Relaxed point defects in NaLi2LaBi2 (P-3m1)

Each is one defect in a periodic cell, named by the atoms that it adds and removes. Nearby atoms may have rearranged, and its site needn't be the most stable one. Unless it was free, the lattice is the bulk crystal's, which may come from another functional.

One interstitial Al atom (AlBi16La8Li16Na8, charge +3), loosely relaxed in r2SCAN+rVV10:
49
Lattice="-4.7984 -8.3111 0 -9.5968 0 0 0 0 -15.4162" pbc="T T T"
Li -9.579 -5.544 -14.957
Li -4.806 -5.503 -14.232
Li -7.167 -1.416 -14.224
Li -2.433 -1.411 -14.221
Bi -11.903 -6.878 -13.528
Bi -7.296 -6.864 -13.46
Bi -9.588 -2.894 -13.478
Bi -4.789 -2.773 -13.505
Al -9.633 -5.56 -12.442
La -7.017 -4.04 -11.452
La -2.644 -4.078 -11.395
La -4.853 -0.245 -11.41
La -0.034 -0.007 -11.41
Bi -9.619 -5.554 -9.633
Bi -4.821 -5.583 -9.576
Bi -7.248 -1.377 -9.568
Bi -2.407 -1.391 -9.606
Li -12.026 -6.941 -8.814
Li -7.214 -6.949 -8.844
Li -9.624 -2.771 -8.841
Li -4.828 -2.786 -8.72
Na -9.608 -8.283 -7.601
Na -11.977 -4.18 -7.602
Na -7.251 -4.189 -7.608
Na -0.024 -0.014 -7.606
Li -4.808 -5.554 -6.446
Li -7.211 -1.392 -6.446
Li -2.408 -1.394 -6.438
Li -9.614 -5.554 -6.101
Bi -12.009 -6.939 -5.753
Bi -7.204 -6.931 -5.755
Bi -9.598 -2.78 -5.756
Bi -4.8 -2.776 -5.788
La -7.162 -4.144 -3.852
La -2.45 -4.15 -3.856
La -4.815 -0.057 -3.855
La -0.009 -0.009 -3.865
Bi -9.604 -5.549 -2.174
Bi -4.808 -5.569 -1.906
Bi -7.226 -1.384 -1.899
Bi -2.407 -1.394 -1.915
Li -11.965 -6.911 -1.331
Li -7.247 -6.912 -1.336
Li -9.607 -2.826 -1.334
Li -4.803 -2.78 -1.29
Na -7.132 -4.121 -0.073
Na -2.46 -4.134 -0.053
Na -4.803 -0.077 -0.057
Na -0.025 -0.014 -0.144

One interstitial Al atom (AlBi16La8Li16Na8, charge +1), loosely relaxed in r2SCAN+rVV10:
49
Lattice="-4.7984 -8.3111 0 -9.5968 0 0 0 0 -15.4162" pbc="T T T"
Li -9.582 -5.524 -14.839
Li -4.818 -5.568 -14.201
Li -7.222 -1.392 -14.22
Li -2.402 -1.389 -14.183
Bi -4.802 -2.778 -13.579
Bi -11.995 -6.945 -13.511
Bi -7.261 -6.884 -13.45
Bi -9.571 -2.81 -13.476
Al -9.703 -5.571 -12.312
La -7.019 -4.052 -11.505
La -4.825 -0.2 -11.457
La -0.017 -0.015 -11.519
La -2.567 -4.084 -11.445
Bi -4.832 -5.564 -9.577
Bi -7.237 -1.399 -9.569
Bi -2.408 -1.389 -9.575
Bi -9.616 -5.565 -9.464
Li -12.033 -6.946 -8.891
Li -7.202 -6.944 -8.864
Li -9.615 -2.777 -8.864
Li -4.811 -2.784 -8.792
Na -7.225 -4.175 -7.653
Na -0.016 -0.012 -7.67
Na -9.612 -8.305 -7.642
Na -11.994 -4.178 -7.641
Li -4.808 -5.554 -6.484
Li -7.21 -1.394 -6.478
Li -2.399 -1.39 -6.475
Li -9.599 -5.548 -6.325
Bi -12.003 -6.936 -5.755
Bi -4.796 -2.776 -5.77
Bi -7.197 -6.932 -5.742
Bi -9.597 -2.775 -5.743
La -7.177 -4.143 -3.864
La -2.434 -4.14 -3.852
La -4.799 -0.047 -3.851
La -0.019 -0.015 -3.845
Bi -9.614 -5.552 -2.095
Bi -4.817 -5.557 -1.927
Bi -7.218 -1.395 -1.928
Bi -2.415 -1.395 -1.933
Li -11.987 -6.924 -1.266
Li -7.238 -6.922 -1.281
Li -9.61 -2.808 -1.273
Li -4.803 -2.776 -1.256
Na -0.024 -0.015 -0.059
Na -7.134 -4.126 -0.038
Na -2.467 -4.137 -0.006
Na -4.812 -0.07 -0.012

One interstitial Al atom (AlBi16La8Li16Na8, charge -1), loosely relaxed in r2SCAN+rVV10:
49
Lattice="-4.7984 -8.3111 0 -9.5968 0 0 0 0 -15.4162" pbc="T T T"
Na -2.427 -4.18 -15.37
Li -9.496 -5.532 -14.564
Li -2.403 -1.4 -14.297
Li -4.811 -5.572 -14.156
Li -7.228 -1.401 -14.152
Bi -4.855 -2.802 -13.697
Bi -7.149 -6.98 -13.58
Bi -9.605 -2.747 -13.563
Bi -11.99 -6.953 -13.465
Al -10.011 -5.683 -12.03
La -7.301 -4.236 -11.615
La -0.016 -0.022 -11.625
La -2.66 -3.827 -11.486
La -4.641 -0.303 -11.505
Bi -7.22 -1.428 -9.662
Bi -4.856 -5.533 -9.647
Bi -2.333 -1.319 -9.414
Bi -9.631 -5.549 -9.306
Li -12.024 -6.94 -9.155
Li -9.59 -2.751 -8.854
Li -4.819 -2.767 -8.889
Li -7.177 -6.917 -8.82
Na -14.333 -8.279 -7.715
Na -9.631 -8.309 -7.676
Na -2.421 -4.177 -7.666
Na -7.199 -4.142 -7.703
Li -4.815 -5.542 -6.506
Li -7.2 -1.399 -6.51
Li -2.363 -1.363 -6.447
Li -9.599 -5.543 -6.333
Bi -4.78 -2.768 -5.772
Bi -12 -6.934 -5.75
Bi -7.193 -6.913 -5.708
Bi -9.577 -2.777 -5.712
La -9.588 -0.005 -3.851
La -2.41 -4.169 -3.84
La -7.176 -4.145 -3.849
La -4.811 -0.021 -3.845
Bi -9.602 -5.552 -2
Bi -2.42 -1.404 -1.973
Bi -4.805 -5.567 -1.931
Bi -7.22 -1.387 -1.933
Li -11.977 -6.921 -1.25
Li -7.208 -6.95 -1.227
Li -9.619 -2.789 -1.231
Li -4.799 -2.786 -1.246
Na -7.15 -4.136 -0.026
Na -9.591 -0.018 -0.022
Na -4.821 -0.047 0

One interstitial Al atom (AlBi16La8Li16Na8, atomic moments summing to 0.5 μB), loosely relaxed in r2SCAN+rVV10:
49
Lattice="-4.7984 -8.3111 0 -9.5968 0 0 0 0 -15.4162" pbc="T T T"
Na -2.421 -4.161 -15.393
Li -9.468 -5.574 -14.72
Li -4.78 -5.568 -14.195
Li -7.221 -1.404 -14.162
Li -2.39 -1.406 -14.214
Bi -7.118 -6.961 -13.552
Bi -4.815 -2.774 -13.595
Bi -11.964 -6.943 -13.492
Bi -9.587 -2.821 -13.492
Al -9.88 -5.518 -12.206
La -7.159 -4.214 -11.57
La -0.01 -0.005 -11.569
La -4.735 -0.142 -11.512
La -2.697 -3.963 -11.424
Bi -4.87 -5.573 -9.578
Bi -7.228 -1.412 -9.636
Bi -2.405 -1.34 -9.527
Bi -9.668 -5.529 -9.417
Li -12.042 -6.952 -8.957
Li -9.612 -2.753 -8.889
Li -7.225 -6.925 -8.841
Li -4.839 -2.77 -8.836
Na -9.63 -8.306 -7.659
Na -7.229 -4.159 -7.674
Na -9.594 -0.005 -7.704
Na -2.42 -4.165 -7.644
Li -4.817 -5.554 -6.487
Li -7.209 -1.396 -6.506
Li -2.393 -1.375 -6.467
Li -9.607 -5.541 -6.353
Bi -12.004 -6.937 -5.752
Bi -4.795 -2.776 -5.764
Bi -7.2 -6.924 -5.72
Bi -9.592 -2.77 -5.726
La -2.43 -4.156 -3.855
La -7.162 -4.139 -3.86
La -4.815 -0.044 -3.858
La -0.008 -0.01 -3.853
Bi -9.604 -5.56 -2.053
Bi -2.41 -1.408 -1.959
Bi -4.803 -5.558 -1.941
Bi -7.214 -1.395 -1.925
Li -11.976 -6.923 -1.244
Li -7.207 -6.942 -1.244
Li -9.606 -2.812 -1.25
Li -4.788 -2.784 -1.234
Na -7.114 -4.134 -0.026
Na -4.797 -0.073 -0.001
Na -9.599 -0.025 -0.041

One interstitial Al atom (AlBi16La8Li16Na8, charge +2, atomic moments summing to 0.4 μB), loosely relaxed in r2SCAN+rVV10:
49
Lattice="-4.7984 -8.3111 0 -9.5968 0 0 0 0 -15.4162" pbc="T T T"
Li -9.591 -5.538 -14.896
Li -4.812 -5.546 -14.208
Li -7.208 -1.398 -14.209
Li -2.42 -1.398 -14.21
Bi -11.945 -6.915 -13.495
Bi -9.587 -2.853 -13.462
Bi -4.801 -2.777 -13.541
Bi -7.302 -6.871 -13.44
Al -9.683 -5.556 -12.374
La -7.008 -4.044 -11.482
La -0.02 -0.021 -11.48
La -2.604 -4.068 -11.428
La -4.826 -0.239 -11.436
Bi -9.607 -5.561 -9.571
Bi -4.822 -5.572 -9.58
Bi -7.233 -1.392 -9.575
Bi -2.403 -1.388 -9.588
Li -12.028 -6.945 -8.852
Li -7.2 -6.947 -8.857
Li -9.615 -2.772 -8.857
Li -4.815 -2.787 -8.748
Na -0.015 -0.011 -7.651
Na -9.607 -8.291 -7.635
Na -11.981 -4.18 -7.635
Na -7.24 -4.183 -7.64
Li -4.807 -5.552 -6.472
Li -7.208 -1.393 -6.469
Li -2.402 -1.391 -6.464
Li -9.607 -5.551 -6.205
Bi -12.005 -6.937 -5.759
Bi -7.201 -6.93 -5.75
Bi -9.597 -2.778 -5.752
Bi -4.796 -2.776 -5.778
La -7.161 -4.136 -3.857
La -2.451 -4.148 -3.856
La -4.812 -0.055 -3.858
La -0.013 -0.009 -3.858
Bi -9.61 -5.55 -2.134
Bi -4.813 -5.564 -1.912
Bi -7.222 -1.389 -1.915
Bi -2.411 -1.393 -1.92
Li -11.975 -6.916 -1.294
Li -7.246 -6.916 -1.302
Li -9.61 -2.818 -1.299
Li -4.803 -2.779 -1.266
Na -0.019 -0.016 -0.1
Na -7.139 -4.123 -0.047
Na -2.463 -4.135 -0.014
Na -4.818 -0.075 -0.026

One interstitial Fe atom (Bi16FeLa8Li16Na8, charge +2, atomic moments summing to 3.5 μB), loosely relaxed in r2SCAN+rVV10:
49
Lattice="-4.7984 -8.3111 0 -9.5968 0 0 0 0 -15.4162" pbc="T T T"
Li -9.591 -5.527 -14.907
Li -4.8 -5.527 -14.215
Li -7.198 -1.37 -14.215
Li -2.403 -1.373 -14.21
Bi -11.899 -6.855 -13.454
Bi -4.795 -2.756 -13.538
Bi -7.307 -6.853 -13.418
Bi -9.599 -2.875 -13.429
Fe -9.604 -5.523 -12.412
La -4.835 -8.31 -11.488
La -2.557 -4.093 -11.464
La -7.027 -4.03 -11.478
La -4.841 -0.16 -11.466
Bi -9.606 -5.53 -9.696
Bi -4.816 -5.56 -9.583
Bi -7.248 -1.356 -9.575
Bi -2.408 -1.369 -9.621
Li -7.214 -6.93 -8.871
Li -9.63 -2.752 -8.86
Li -12.029 -6.921 -8.835
Li -4.82 -2.762 -8.742
Na -9.606 -8.256 -7.653
Na -11.973 -4.163 -7.654
Na -7.256 -4.172 -7.65
Na -4.827 -8.304 -7.648
Li -4.813 -5.532 -6.489
Li -7.214 -1.374 -6.489
Li -2.414 -1.376 -6.484
Li -9.615 -5.532 -6.195
Bi -12.012 -6.917 -5.767
Bi -7.205 -6.916 -5.753
Bi -9.607 -2.755 -5.756
Bi -4.807 -2.758 -5.784
La -7.16 -4.116 -3.859
La -2.46 -4.123 -3.86
La -4.819 -0.045 -3.86
La -4.811 -8.3 -3.845
Bi -9.615 -5.533 -2.139
Bi -4.819 -5.542 -1.907
Bi -7.225 -1.373 -1.903
Bi -2.413 -1.374 -1.922
Li -11.984 -6.902 -1.283
Li -7.244 -6.898 -1.302
Li -9.611 -2.796 -1.301
Li -4.808 -2.761 -1.244
Na -4.823 -8.307 -0.072
Na -7.146 -4.108 -0.014
Na -2.459 -4.116 -0.015
Na -4.807 -0.056 -0.016

One interstitial Fe atom (Bi16FeLa8Li16Na8, charge +4, atomic moments summing to 3.5 μB), relaxed in r2SCAN+rVV10:
49
Lattice="-4.7984 -8.3111 0 -9.5968 0 0 0 0 -15.4162" pbc="T T T"
Li -9.597 -5.551 -14.956
Li -4.8 -5.542 -14.209
Li -7.198 -1.394 -14.209
Li -2.413 -1.401 -14.198
Bi -11.865 -6.859 -13.463
Bi -4.806 -2.775 -13.539
Bi -7.341 -6.841 -13.437
Bi -9.587 -2.942 -13.439
Fe -9.604 -5.548 -12.493
La -7.034 -4.054 -11.462
La -0.04 -0.018 -11.474
La -2.613 -4.081 -11.44
La -4.844 -0.219 -11.442
Bi -9.591 -5.546 -9.79
Bi -4.801 -5.595 -9.57
Bi -7.245 -1.366 -9.569
Bi -2.386 -1.387 -9.6
Li -12.009 -6.935 -8.812
Li -7.196 -6.945 -8.847
Li -9.609 -2.763 -8.838
Li -4.81 -2.778 -8.714
Na -9.603 -8.261 -7.62
Na -11.956 -4.187 -7.622
Na -7.267 -4.201 -7.622
Na -0.024 -0.014 -7.619
Li -4.827 -5.558 -6.471
Li -7.226 -1.403 -6.473
Li -2.427 -1.402 -6.461
Li -9.63 -5.558 -6.044
Bi -12.025 -6.942 -5.756
Bi -4.814 -2.782 -5.766
Bi -7.206 -6.944 -5.736
Bi -9.616 -2.768 -5.745
La -7.156 -4.136 -3.867
La -2.458 -4.143 -3.861
La -4.819 -0.064 -3.864
La -9.598 -0.006 -3.848
Bi -9.611 -5.554 -2.178
Bi -4.818 -5.564 -1.878
Bi -7.225 -1.393 -1.869
Bi -2.413 -1.395 -1.895
Li -11.972 -6.913 -1.312
Li -7.245 -6.913 -1.347
Li -9.608 -2.821 -1.343
Li -4.807 -2.779 -1.255
Na -0.022 -0.014 -0.09
Na -7.147 -4.131 -0.034
Na -2.46 -4.132 -0.03
Na -4.808 -0.071 -0.036

One interstitial Fe atom (Bi16FeLa8Li16Na8, atomic moments summing to 2.1 μB), loosely relaxed in r2SCAN+rVV10:
49
Lattice="-4.7984 -8.3111 0 -9.5968 0 0 0 0 -15.4162" pbc="T T T"
Na -9.612 -8.306 -15.376
Li -9.624 -5.444 -14.554
Li -4.806 -5.533 -14.151
Li -7.201 -1.389 -14.215
Li -2.412 -1.375 -14.221
Bi -11.963 -6.911 -13.477
Bi -7.25 -6.881 -13.505
Bi -9.604 -2.765 -13.499
Bi -4.785 -2.804 -13.538
Fe -9.599 -6.126 -12.066
La -7.192 -4.113 -11.572
La -0.01 -0.007 -11.582
La -2.411 -4.129 -11.54
La -4.81 -0.188 -11.51
Bi -4.818 -5.561 -9.638
Bi -7.258 -1.385 -9.6
Bi -2.4 -1.42 -9.602
Bi -9.626 -5.505 -9.483
Li -12.019 -6.941 -8.896
Li -7.216 -6.948 -8.914
Li -4.825 -2.782 -8.881
Li -9.61 -2.738 -8.859
Na -9.613 -8.31 -7.694
Na -4.811 -8.297 -7.693
Na -7.188 -4.166 -7.699
Na -2.429 -4.159 -7.698
Li -4.806 -5.541 -6.501
Li -7.212 -1.386 -6.504
Li -2.4 -1.387 -6.505
Li -9.604 -5.55 -6.399
Bi -12.006 -6.923 -5.759
Bi -9.599 -2.775 -5.751
Bi -4.805 -2.766 -5.76
Bi -7.199 -6.924 -5.745
La -7.199 -4.146 -3.864
La -2.43 -4.139 -3.864
La -4.818 -0.012 -3.869
La -0.017 -0.004 -3.858
Bi -9.62 -5.536 -1.999
Bi -4.818 -5.55 -1.937
Bi -7.22 -1.383 -1.941
Bi -2.421 -1.381 -1.946
Li -12.001 -6.92 -1.206
Li -7.237 -6.921 -1.218
Li -9.617 -2.772 -1.21
Li -4.816 -2.757 -1.217
Na -4.816 -8.3 -0.008
Na -7.16 -4.135 -0.012
Na -2.467 -4.134 -0.019

One interstitial Fe atom (Bi16FeLa8Li16Na8, charge -2), loosely relaxed in r2SCAN+rVV10:
49
Lattice="-4.7984 -8.3111 0 -9.5968 0 0 0 0 -15.4162" pbc="T T T"
Na -2.474 -4.159 -15.362
Na -7.157 -4.132 -15.373
Na -4.841 -0.05 -15.355
Li -9.615 -5.528 -14.432
Li -2.435 -1.395 -14.157
Li -4.835 -5.512 -14.1
Li -7.187 -1.425 -14.116
Bi -12.061 -6.962 -13.586
Bi -7.215 -6.921 -13.556
Bi -9.599 -2.758 -13.565
Bi -4.811 -2.788 -13.437
Fe -10.255 -6.019 -11.858
La -14.385 -8.303 -11.579
La -11.871 -4.235 -11.572
La -9.585 -8.211 -11.547
La -7.362 -4.255 -11.498
Li -11.886 -6.877 -9.652
Bi -4.822 -5.569 -9.652
Bi -7.237 -1.397 -9.642
Bi -2.377 -1.38 -9.583
Bi -9.504 -5.47 -9.364
Li -4.785 -2.77 -9.219
Li -7.146 -6.954 -8.793
Li -9.592 -2.706 -8.786
Na -14.236 -8.217 -7.77
Na -2.456 -4.229 -7.753
Na -4.886 -0.011 -7.751
Na -7.103 -4.105 -7.715
Li -2.363 -1.369 -6.601
Li -4.8 -5.548 -6.452
Li -7.203 -1.386 -6.454
Li -9.593 -5.543 -6.443
Bi -11.996 -6.928 -5.661
Bi -7.183 -6.928 -5.718
Bi -9.591 -2.763 -5.717
Bi -4.784 -2.766 -5.749
La -4.807 -0.016 -3.853
La -7.189 -4.148 -3.837
La -2.411 -4.15 -3.849
La -9.599 -0.011 -3.827
Bi -9.613 -5.549 -1.965
Bi -4.823 -5.543 -1.945
Bi -7.209 -1.403 -1.948
Bi -2.429 -1.399 -1.923
Li -11.995 -6.924 -1.212
Li -7.231 -6.927 -1.155
Li -9.614 -2.793 -1.16
Li -4.818 -2.78 -1.14
Na -4.801 -8.309 -0.007

One interstitial Fe atom (Bi16FeLa8Li16Na8, charge -1, atomic moments summing to 1.3 μB), loosely relaxed in r2SCAN+rVV10:
49
Lattice="-4.7984 -8.3111 0 -9.5968 0 0 0 0 -15.4162" pbc="T T T"
Na -7.144 -4.114 -15.414
Na -2.491 -4.138 -15.411
Na -9.631 -8.29 -15.334
Li -9.616 -5.377 -14.486
Li -7.187 -1.388 -14.18
Li -2.435 -1.351 -14.204
Li -4.84 -5.503 -14.081
Bi -12.038 -6.927 -13.514
Bi -7.277 -6.86 -13.5
Bi -4.788 -2.802 -13.507
Bi -9.6 -2.678 -13.55
Fe -9.806 -6.351 -12.102
La -11.89 -4.192 -11.597
La -7.307 -4.174 -11.549
La -4.775 -0.177 -11.462
La -0.013 -0.008 -11.542
Bi -4.812 -5.554 -9.672
Bi -7.266 -1.398 -9.586
Bi -2.368 -1.439 -9.561
Bi -9.569 -5.48 -9.488
Li -11.945 -6.922 -9.299
Li -4.806 -2.789 -8.974
Li -7.188 -6.955 -8.883
Li -9.593 -2.737 -8.799
Na -9.651 -8.304 -7.702
Na -14.329 -8.248 -7.718
Na -12.029 -4.222 -7.725
Na -7.163 -4.156 -7.711
Li -2.38 -1.389 -6.562
Li -4.803 -5.538 -6.473
Li -7.213 -1.388 -6.499
Li -9.597 -5.547 -6.445
Bi -4.799 -2.764 -5.752
Bi -12.004 -6.921 -5.713
Bi -7.191 -6.926 -5.737
Bi -9.595 -2.778 -5.73
La -9.639 -8.306 -3.856
La -2.419 -4.152 -3.857
La -7.196 -4.141 -3.838
La -9.595 -0.006 -3.838
Bi -9.623 -5.524 -1.975
Bi -4.824 -5.549 -1.936
Bi -7.215 -1.382 -1.945
Bi -2.43 -1.374 -1.934
Li -11.998 -6.914 -1.238
Li -7.248 -6.908 -1.173
Li -9.618 -2.764 -1.172
Li -4.817 -2.748 -1.162
Na -4.807 -8.28 -0.005

One interstitial Fe atom (Bi16FeLa8Li16Na8, charge +1, atomic moments summing to 2.8 μB), loosely relaxed in r2SCAN+rVV10:
49
Lattice="-4.7984 -8.3111 0 -9.5968 0 0 0 0 -15.4162" pbc="T T T"
Na -7.129 -4.097 -15.409
Na -2.471 -4.102 -15.409
Na -4.809 -0.066 -15.404
Li -9.585 -5.524 -14.936
Li -4.807 -5.518 -14.163
Li -7.202 -1.378 -14.159
Li -2.408 -1.374 -14.158
Bi -11.928 -6.869 -13.471
Bi -7.282 -6.861 -13.452
Bi -9.598 -2.852 -13.457
Bi -4.792 -2.751 -13.485
Fe -9.625 -5.536 -12.489
La -4.819 -8.303 -11.513
La -7.127 -4.089 -11.49
La -4.825 -0.111 -11.45
La -2.528 -4.09 -11.443
Bi -9.615 -5.533 -9.675
Bi -4.818 -5.569 -9.583
Bi -7.249 -1.359 -9.581
Bi -2.401 -1.368 -9.594
Li -12.012 -6.917 -8.853
Li -7.216 -6.923 -8.873
Li -9.618 -2.76 -8.871
Li -4.826 -2.767 -8.789
Na -9.604 -8.261 -7.661
Na -4.82 -8.305 -7.658
Na -11.972 -4.164 -7.661
Na -7.253 -4.174 -7.665
Li -4.809 -5.533 -6.502
Li -7.21 -1.374 -6.506
Li -2.404 -1.373 -6.488
Li -9.61 -5.532 -6.266
Bi -12.008 -6.919 -5.761
Bi -4.802 -2.757 -5.791
Bi -7.201 -6.913 -5.747
Bi -9.599 -2.757 -5.75
La -7.158 -4.115 -3.867
La -2.464 -4.123 -3.874
La -4.821 -0.047 -3.872
La -4.812 -8.299 -3.848
Bi -9.613 -5.531 -2.158
Bi -4.816 -5.538 -1.919
Bi -7.223 -1.37 -1.914
Bi -2.415 -1.375 -1.936
Li -7.244 -6.899 -1.267
Li -9.612 -2.794 -1.265
Li -11.984 -6.899 -1.246
Li -4.808 -2.758 -1.215
Na -4.823 -8.303 -0.045

One interstitial Fe atom (Bi16FeLa8Li16Na8, charge +3, atomic moments summing to 4.2 μB), loosely relaxed in r2SCAN+rVV10:
49
Lattice="-4.7984 -8.3111 0 -9.5968 0 0 0 0 -15.4162" pbc="T T T"
Li -9.597 -5.53 -14.943
Li -4.802 -5.521 -14.235
Li -7.2 -1.375 -14.234
Li -2.41 -1.378 -14.219
Bi -11.879 -6.844 -13.455
Bi -4.804 -2.755 -13.533
Bi -7.334 -6.83 -13.425
Bi -9.595 -2.909 -13.429
Fe -9.604 -5.527 -12.475
La -4.839 -8.31 -11.468
La -7.016 -4.026 -11.454
La -2.602 -4.067 -11.432
La -4.836 -0.191 -11.435
Bi -9.605 -5.528 -9.758
Bi -4.81 -5.571 -9.575
Bi -7.249 -1.351 -9.571
Bi -2.395 -1.366 -9.609
Li -7.212 -6.924 -8.853
Li -12.02 -6.92 -8.821
Li -9.621 -2.753 -8.846
Li -4.817 -2.761 -8.723
Na -4.826 -8.305 -7.632
Na -9.608 -8.248 -7.63
Na -11.964 -4.172 -7.628
Na -7.265 -4.177 -7.626
Li -4.816 -5.534 -6.474
Li -7.216 -1.376 -6.478
Li -2.416 -1.378 -6.464
Li -9.616 -5.534 -6.13
Bi -12.014 -6.919 -5.769
Bi -7.205 -6.919 -5.756
Bi -9.609 -2.754 -5.76
Bi -4.807 -2.759 -5.78
La -7.155 -4.113 -3.863
La -2.459 -4.12 -3.857
La -4.817 -0.048 -3.858
La -4.804 -8.299 -3.846
Bi -9.61 -5.533 -2.169
Bi -4.817 -5.543 -1.899
Bi -7.225 -1.37 -1.894
Bi -2.411 -1.373 -1.91
Li -11.976 -6.896 -1.298
Li -7.244 -6.894 -1.328
Li -9.608 -2.798 -1.326
Li -4.808 -2.76 -1.253
Na -4.823 -8.305 -0.104
Na -7.149 -4.109 -0.041
Na -2.455 -4.109 -0.04
Na -4.805 -0.054 -0.038
